Relaxed crystal structures

Li2PdC2 (P-3m1), relaxed in HSE06:
{"group": "P-3m1", "cell": {"a": 3.816, "c": 5.247}, "sites": [["Pd", "1a", 0, 0, 0], ["C", "2c", 0, 0, 0.381], ["Li", "2d", "1/3", "2/3", 0.2945]]}

Na2PdC4 (C2/m), relaxed in HSE06:
{"group": "C2/m", "cell": {"a": 7.869, "b": 6.987, "c": 4.194, "beta": 108.47}, "sites": [["Pd", "2a", 0, 0, 0], ["C", "8j", 0.1869, 0.1976, 0.0018], ["Na", "4i", 0.6886, 0, 0.3953]]}

Na2PdC4 (C2/m), relaxed in HSEsol:
{"group": "C2/m", "cell": {"a": 7.834, "b": 6.926, "c": 4.132, "beta": 108.54}, "sites": [["Pd", "2a", 0, 0, 0], ["C", "8j", 0.1863, 0.1975, 0.0007], ["Na", "4i", 0.6866, 0, 0.3968]]}

Na2NiC4 (C2/m), relaxed in HSE06:
{"group": "C2/m", "cell": {"a": 7.235, "b": 6.862, "c": 4.487, "beta": 116.52}, "sites": [["Ni", "2a", 0, 0, 0], ["C", "8j", 0.1867, 0.1905, 0.0042], ["Na", "4i", 0.6714, 0, 0.3595]]}

Li2PdC6 (R-3m), relaxed in HSE06:
{"group": "R-3m", "cell": {"a": 6.853, "c": 10.292}, "sites": [["Pd", "3a", 0, 0, 0], ["C", "18h", 0.8662, 0.1338, 0.1208], ["Li", "6c", 0, 0, 0.2709]]}

Li2PtC6 (R-3m), relaxed in HSE06:
{"group": "R-3m", "cell": {"a": 6.887, "c": 10.307}, "sites": [["Pt", "3a", 0, 0, 0], ["C", "18h", 0.8661, 0.1339, 0.121], ["Li", "6c", 0, 0, 0.2697]]}

Li2PtC2 (P-3m1), relaxed in HSE06:
{"group": "P-3m1", "cell": {"a": 3.863, "c": 5.188}, "sites": [["Pt", "1a", 0, 0, 0], ["C", "2c", 0, 0, 0.3794], ["Li", "2d", "1/3", "2/3", 0.2812]]}

Ca2RuC6 (R-3m), relaxed in HSE06:
{"group": "R-3m", "cell": {"a": 6.839, "c": 10.819}, "sites": [["Ru", "3a", 0, 0, 0], ["C", "18h", 0.8655, 0.1345, 0.1206], ["Ca", "6c", 0, 0, 0.2984]]}

Na2NiC6 (P4/mmm), relaxed in HSE06:
{"group": "P4/mmm", "cell": {"a": 5.072, "c": 5.009}, "sites": [["Ni", "1a", 0, 0, 0], ["C", "4l", 0.379, 0, 0], ["C", "2g", 0, 0, 0.3773], ["Na", "2e", 0, 0.5, 0.5]]}

Na4NiPdC12 (P4/mmm), relaxed in HSE06:
{"group": "P4/mmm", "cell": {"a": 5.198, "c": 10.22}, "sites": [["Ni", "1a", 0, 0, 0], ["Pd", "1b", 0, 0, 0.5], ["C", "4l", 0.3811, 0, 0], ["C", "4m", 0.3829, 0, 0.5], ["C", "2g", 0, 0, 0.1836], ["C", "2g", 0, 0, 0.3036], ["Na", "4i", 0, 0.5, 0.2496]]}

Na3LiPd2C8 (Pm), relaxed in HSE06:
{"group": "Pm", "cell": {"a": 7.904, "b": 6.914, "c": 4.048, "beta": 107.79}, "sites": [["Pd", "1a", 0, 0, 0], ["Pd", "1b", 0.4979, 0.5, -0.0211], ["C", "2c", 0.1855, 0.1969, -0.0142], ["C", "2c", 0.8151, 0.1974, 1.0091], ["C", "2c", 0.6864, 0.3015, -0.0009], ["C", "2c", 0.3112, 0.2988, 0.968], ["Na", "1a", 0.6486, 0, 0.3905], ["Li", "1a", 0.2437, 0, 0.6109], ["Na", "1b", 0.1838, 0.5, 0.3763], ["Na", "1b", 0.8126, 0.5, 0.5912]]}

Na2PdC4 (P21/c), relaxed in HSE06:
{"group": "P2_1/a", "cell": {"a": 7.493, "b": 7.187, "c": 4.257, "beta": 111.58}, "sites": [["Pd", "2a", 0, 0, 0], ["C", "4e", 0.1532, 0.2323, 0.0072], ["C", "4e", 0.2252, 0.8483, -0.0052], ["Na", "4e", 0.6689, 0.9045, 0.3705]]}
